Relaxed structures: I4/mmm Sr2TiO4(001) on F-43m GaSb(100)

5 cells of Sr2TiO4(001) on 4 of GaSb(100), with [120] along [01-1]; the film is strained by −0.4% and −0.4% in the plane and +0.5% along its normal. The learned potential PET-MAD placed the film on the substrate, for up to three pairs of terminations. DFT then relaxed up to 6 Å on each side of the interface, with the rest of the substrate held and the rest of the film rigid, and the same atoms of each slab alone.

The interface (32 Ga, 60 O, 32 Sb, 30 Sr and 15 Ti atoms), relaxed in r2SCAN+rVV10:
169
Lattice="0 8.6404 0 -8.6404 0 0 0 0 56" pbc="T T F"
Ga -8.632 -0.001 7.329
Ga -4.312 4.32 7.329
Sb -6.141 0 7.444
Sb -2.484 0.003 7.449
Sb -6.805 4.323 7.449
Sb -1.821 4.32 7.444
Ga -6.482 2.159 9.051
Ga -2.161 2.16 9.054
Ga -6.481 6.48 9.054
Ga -2.162 6.48 9.051
Sb -4.321 2.171 10.625
Sb 0 2.151 10.626
Sb -4.32 6.472 10.626
Sb -0.001 6.491 10.625
Ga -4.32 0 12.144
Ga 0 0 12.144
Ga -4.32 4.32 12.144
Ga 0 4.32 12.144
Sb -6.48 0 13.672
Sb -2.16 0 13.672
Sb -6.48 4.32 13.672
Sb -2.16 4.32 13.672
Ga -6.48 2.16 15.199
Ga -2.16 2.16 15.199
Ga -6.48 6.48 15.199
Ga -2.16 6.48 15.199
Sb -4.32 2.16 16.727
Sb 0 2.16 16.727
Sb -4.32 6.48 16.727
Sb 0 6.48 16.727
Ga -4.32 0 18.254
Ga 0 0 18.254
Ga -4.32 4.32 18.254
Ga 0 4.32 18.254
Sb -6.48 0 19.781
Sb -2.16 0 19.781
Sb -6.48 4.32 19.781
Sb -2.16 4.32 19.781
Ga -6.48 2.16 21.309
Ga -2.16 2.16 21.309
Ga -6.48 6.48 21.309
Ga -2.16 6.48 21.309
Sb -4.32 2.16 22.836
Sb 0 2.16 22.836
Sb -4.32 6.48 22.836
Sb 0 6.48 22.836
Ga -4.32 0 24.364
Ga 0 0 24.364
Ga -4.32 4.32 24.364
Ga 0 4.32 24.364
Sb -6.491 4.342 25.845
Sb -6.47 8.622 25.845
Sb -2.152 4.365 25.947
Sb -2.167 8.6 25.946
Ga -6.478 2.162 27.308
Ga -2.156 2.162 27.426
Ga -6.479 6.483 27.383
Ga -2.16 6.483 27.614
Sb -8.578 1.774 28.912
Sb -4.374 2.557 28.909
Sb -4.467 6.365 29.128
Sb -8.493 6.604 29.126
Ga -5.114 0.241 29.899
Ga -7.832 4.095 29.897
O -5.589 0.359 31.731
O -7.351 3.987 31.728
Sr -8.201 1.274 32.143
Sr -4.732 3.086 32.14
Sr -6.469 6.497 32.106
O -2.147 2.178 32.154
Sr -1.343 4.81 32.187
O -3.739 5.628 32.217
O -0.553 7.37 32.218
Sr -2.948 8.192 32.186
O -6.467 2.178 33.881
O -3.905 1.306 34.013
Ti -2.147 2.18 33.985
O -0.388 3.049 34.015
O -5.633 4.761 33.987
O -8.184 5.596 34.038
Ti -3.875 5.645 34.046
O -4.751 7.399 34.039
Ti -0.418 7.354 34.047
O -7.302 8.235 33.991
O -1.287 0.452 34.127
O -3.007 3.904 34.127
Ti -5.603 0.46 34.164
Ti -7.33 3.897 34.165
O -2.147 6.499 34.212
Sr -8.28 1.279 35.907
Sr -4.654 3.078 35.906
Sr -1.333 4.764 35.91
Sr -6.467 6.499 35.897
Sr -2.961 8.234 35.91
O -5.639 0.503 36.026
O -7.293 3.854 36.026
O -2.147 2.178 36.104
O -3.966 5.623 36.109
O -0.328 7.372 36.109
O -8.196 1.314 38.385
O -4.739 3.042 38.385
O -1.283 4.77 38.385
O -6.468 6.498 38.385
O -3.011 8.226 38.385
Sr -5.603 0.451 38.539
Sr -2.146 2.179 38.539
Sr -7.331 3.907 38.539
Sr -3.874 5.635 38.539
Sr -0.418 7.363 38.539
O -1.283 0.45 40.382
Ti -8.195 1.315 40.381
O -3.876 1.314 40.381
O -6.467 2.178 40.382
Ti -4.739 3.043 40.381
O -0.42 3.042 40.381
O -3.011 3.906 40.382
O -5.604 4.77 40.381
Ti -1.283 4.771 40.381
O -8.195 5.634 40.382
Ti -6.467 6.499 40.381
O -2.148 6.498 40.381
O -4.739 7.362 40.382
O -7.332 8.226 40.381
Ti -3.011 8.227 40.381
Sr -5.603 0.451 42.223
Sr -2.147 2.179 42.223
Sr -7.331 3.907 42.223
Sr -3.874 5.635 42.223
Sr -0.418 7.363 42.223
O -8.195 1.315 42.378
O -4.739 3.043 42.378
O -1.283 4.771 42.378
O -6.467 6.499 42.378
O -3.011 8.227 42.378
O -5.609 0.447 44.7
O -2.153 2.175 44.7
O -7.338 3.903 44.7
O -3.881 5.631 44.7
O -0.425 7.359 44.7
Sr -8.193 1.317 44.85
Sr -4.737 3.046 44.85
Sr -1.281 4.774 44.85
Sr -6.465 6.502 44.85
Sr -3.009 8.23 44.85
O -1.288 0.448 46.703
Ti -5.602 0.454 46.716
O -3.88 1.312 46.704
O -6.472 2.176 46.703
Ti -2.146 2.182 46.716
O -0.424 3.04 46.704
Ti -7.33 3.91 46.716
O -3.016 3.904 46.703
O -5.608 4.768 46.704
O -8.2 5.632 46.703
Ti -3.874 5.638 46.716
O -2.152 6.496 46.704
O -4.744 7.36 46.703
Ti -0.418 7.366 46.716
O -7.336 8.225 46.704
Sr -8.191 1.32 48.501
Sr -4.735 3.048 48.501
Sr -1.279 4.776 48.501
Sr -6.463 6.504 48.501
Sr -3.007 8.232 48.501
O -5.611 0.445 48.663
O -2.154 2.173 48.663
O -7.339 3.901 48.663
O -3.882 5.629 48.663
O -0.426 7.357 48.663

The strained slab of I4/mmm Sr2TiO4(001) alone (60 O, 30 Sr and 15 Ti atoms), relaxed in r2SCAN+rVV10:
105
Lattice="0 8.6404 0 -8.6404 0 0 0 0 30.24" pbc="T T F"
O -5.6 0.452 6.845
O -2.143 2.18 6.845
O -7.328 3.908 6.845
O -3.871 5.636 6.845
O -0.415 7.364 6.845
Sr -8.19 1.319 7.011
Sr -4.734 3.048 7.011
Sr -1.278 4.776 7.011
Sr -6.462 6.504 7.011
Sr -3.006 8.232 7.011
Ti -5.599 0.455 8.795
O -1.279 0.453 8.805
O -3.871 1.317 8.805
O -6.463 2.181 8.805
Ti -2.142 2.183 8.795
O -0.415 3.045 8.805
Ti -7.327 3.911 8.795
O -3.007 3.909 8.805
O -5.599 4.773 8.805
O -8.191 5.637 8.805
Ti -3.87 5.639 8.795
O -2.143 6.501 8.805
O -4.735 7.365 8.805
Ti -0.414 7.367 8.795
O -7.327 8.229 8.805
Sr -8.19 1.319 10.661
Sr -4.734 3.047 10.661
Sr -1.278 4.775 10.661
Sr -6.462 6.503 10.661
Sr -3.006 8.231 10.661
O -5.599 0.453 10.807
O -2.143 2.181 10.807
O -7.327 3.909 10.807
O -3.871 5.637 10.807
O -0.415 7.365 10.807
O -8.19 1.317 13.123
O -4.734 3.045 13.123
O -1.278 4.773 13.123
O -6.462 6.502 13.123
O -3.006 8.23 13.123
Sr -5.597 0.454 13.277
Sr -2.141 2.182 13.277
Sr -7.325 3.91 13.277
Sr -3.869 5.639 13.277
Sr -0.413 7.367 13.277
O -1.278 0.453 15.12
Ti -8.19 1.318 15.12
O -3.87 1.317 15.119
O -6.462 2.181 15.12
Ti -4.733 3.046 15.12
O -0.414 3.046 15.119
O -3.006 3.909 15.12
O -5.599 4.774 15.119
Ti -1.277 4.774 15.12
O -8.19 5.638 15.12
Ti -6.461 6.503 15.12
O -2.143 6.502 15.119
O -4.734 7.366 15.12
O -7.327 8.23 15.119
Ti -3.005 8.231 15.12
Sr -5.597 0.455 16.962
Sr -2.141 2.183 16.962
Sr -7.325 3.911 16.962
Sr -3.869 5.639 16.962
Sr -0.413 7.367 16.962
O -8.19 1.319 17.117
O -4.734 3.047 17.117
O -1.277 4.775 17.117
O -6.462 6.503 17.117
O -3.006 8.231 17.117
O -5.604 0.451 19.438
O -2.148 2.179 19.438
O -7.332 3.907 19.438
O -3.876 5.635 19.438
O -0.42 7.363 19.438
Sr -8.187 1.321 19.589
Sr -4.731 3.049 19.589
Sr -1.275 4.777 19.589
Sr -6.459 6.505 19.589
Sr -3.003 8.233 19.589
O -1.282 0.452 21.442
O -3.874 1.316 21.442
O -6.467 2.18 21.442
O -0.418 3.044 21.442
O -3.011 3.908 21.442
O -5.602 4.772 21.442
O -8.195 5.636 21.442
O -2.146 6.5 21.442
O -4.739 7.364 21.442
O -7.33 8.228 21.442
Ti -5.596 0.457 21.455
Ti -2.14 2.185 21.455
Ti -7.324 3.913 21.455
Ti -3.868 5.641 21.455
Ti -0.412 7.37 21.455
Sr -8.185 1.324 23.24
Sr -4.729 3.052 23.24
Sr -1.273 4.78 23.24
Sr -6.457 6.508 23.24
Sr -3.001 8.236 23.24
O -5.605 0.449 23.401
O -2.149 2.177 23.401
O -7.333 3.905 23.401
O -3.877 5.633 23.401
O -0.421 7.361 23.401

The interface (32 Ga, 60 O, 32 Sb, 30 Sr and 15 Ti atoms), relaxed in r2SCAN+rVV10:
169
Lattice="0 8.6404 0 -8.6404 0 0 0 0 57.6" pbc="T T F"
Sb -2.249 0.001 6.548
Sb -6.569 4.321 6.548
Ga -2.153 1.584 8.536
Ga -6.476 2.728 8.533
Ga -6.473 5.904 8.536
Ga -2.156 7.048 8.533
Sb -8.637 2.159 9.956
Sb -4.316 2.17 9.953
Sb -8.636 6.491 9.953
Sb -4.317 6.479 9.956
Ga -8.618 0.004 11.508
Ga -4.343 0.006 11.497
Ga -4.298 4.324 11.508
Ga -0.023 4.326 11.497
Sb -6.48 0 13.037
Sb -2.16 0 13.037
Sb -6.48 4.32 13.037
Sb -2.16 4.32 13.037
Ga -6.48 2.16 14.564
Ga -2.16 2.16 14.564
Ga -6.48 6.48 14.564
Ga -2.16 6.48 14.564
Sb -4.32 2.16 16.092
Sb 0 2.16 16.092
Sb -4.32 6.48 16.092
Sb 0 6.48 16.092
Ga -4.32 0 17.619
Ga 0 0 17.619
Ga -4.32 4.32 17.619
Ga 0 4.32 17.619
Sb -6.48 0 19.146
Sb -2.16 0 19.146
Sb -6.48 4.32 19.146
Sb -2.16 4.32 19.146
Ga -6.48 2.16 20.674
Ga -2.16 2.16 20.674
Ga -6.48 6.48 20.674
Ga -2.16 6.48 20.674
Sb -4.32 2.16 22.201
Sb 0 2.16 22.201
Sb -4.32 6.48 22.201
Sb 0 6.48 22.201
Ga -4.32 0 23.729
Ga 0 0 23.729
Ga -4.32 4.32 23.729
Ga 0 4.32 23.729
Sb -6.48 0 25.256
Sb -2.16 0 25.256
Sb -6.48 4.32 25.256
Sb -2.16 4.32 25.256
Ga -2.159 6.494 26.743
Ga -2.126 2.123 26.798
Ga -6.508 2.187 26.82
Ga -6.535 6.471 26.806
Sb -4.314 6.421 28.242
Sb -4.305 2.151 28.334
Sb -0.081 6.344 28.347
Sb -0.013 2.169 28.432
Ga -8.108 8.531 29.628
Ga -3.707 4.307 29.707
Ga -1.16 4.257 29.672
Ga -4.74 8.576 29.666
Sb -6.42 7.827 31.398
Sb -2.571 5.229 31.882
O -3.09 4.814 33.825
O -1.284 1.441 34.166
Sr -3.889 2.313 34.21
O -6.49 3.188 34.158
Sr -0.372 4.018 34.243
Sr -5.629 5.784 34.206
O -8.225 6.633 34.172
O -4.663 8.384 34.178
Sr -7.363 0.638 34.254
Sr -2.137 7.592 34.262
O -2.163 3.216 36.045
O -4.711 4.055 36.042
O -1.325 5.76 36.037
Ti -8.21 6.647 36.043
O -3.869 6.604 36.045
O -3.01 0.601 36.132
O -5.606 1.454 36.1
Ti -1.294 1.475 36.082
O -8.196 2.334 36.117
Ti -6.459 3.193 36.062
O -7.33 4.917 36.101
O -6.475 7.505 36.083
Ti -4.748 8.367 36.053
O -0.429 8.378 36.124
Ti -3.016 4.917 36.266
Sr -7.335 0.59 37.935
Sr -3.909 2.26 37.947
Sr -0.357 4.038 37.948
Sr -5.675 5.809 37.941
Sr -2.13 7.565 37.949
O -1.3 1.497 38.111
O -6.438 3.205 38.104
O -3.016 4.911 38.103
O -8.229 6.618 38.108
O -4.73 8.336 38.109
O -7.337 0.594 40.415
O -3.881 2.322 40.415
O -0.425 4.05 40.415
O -5.609 5.778 40.415
O -2.153 7.506 40.415
Sr -1.288 1.459 40.569
Sr -6.472 3.187 40.569
Sr -3.016 4.915 40.569
Sr -8.2 6.643 40.569
Sr -4.744 8.371 40.569
Ti -7.337 0.595 42.412
O -3.018 0.594 42.411
O -5.609 1.458 42.412
O -8.202 2.322 42.411
Ti -3.88 2.323 42.412
O -2.153 3.186 42.412
O -4.746 4.05 42.411
Ti -0.424 4.051 42.412
O -7.337 4.914 42.412
Ti -5.609 5.779 42.412
O -1.29 5.778 42.411
O -3.881 6.642 42.412
O -6.474 7.506 42.411
Ti -2.152 7.507 42.412
O -0.425 8.37 42.412
Sr -1.288 1.459 44.254
Sr -6.472 3.187 44.254
Sr -3.016 4.915 44.254
Sr -8.2 6.644 44.254
Sr -4.744 8.372 44.254
O -7.337 0.595 44.409
O -3.881 2.323 44.409
O -0.425 4.051 44.409
O -5.609 5.779 44.409
O -2.153 7.508 44.409
O -1.295 1.455 46.73
O -6.479 3.183 46.73
O -3.023 4.911 46.73
O -8.207 6.64 46.73
O -4.751 8.368 46.73
Sr -7.335 0.598 46.881
Sr -3.878 2.326 46.881
Sr -0.422 4.054 46.881
Sr -5.606 5.782 46.881
Sr -2.15 7.51 46.881
O -3.021 0.592 48.734
O -5.614 1.456 48.734
Ti -1.287 1.462 48.747
O -8.206 2.321 48.734
Ti -6.472 3.19 48.747
O -2.158 3.184 48.734
O -4.749 4.049 48.734
O -7.342 4.913 48.734
Ti -3.015 4.918 48.747
O -1.293 5.777 48.734
Ti -8.2 6.646 48.747
O -3.886 6.641 48.734
O -6.478 7.505 48.734
Ti -4.744 8.374 48.747
O -0.43 8.369 48.734
Sr -7.333 0.6 50.532
Sr -3.876 2.328 50.532
Sr -0.42 4.056 50.532
Sr -5.604 5.785 50.532
Sr -2.148 7.513 50.532
O -1.296 1.454 50.693
O -6.48 3.182 50.693
O -3.024 4.91 50.693
O -8.208 6.638 50.693
O -4.752 8.366 50.693
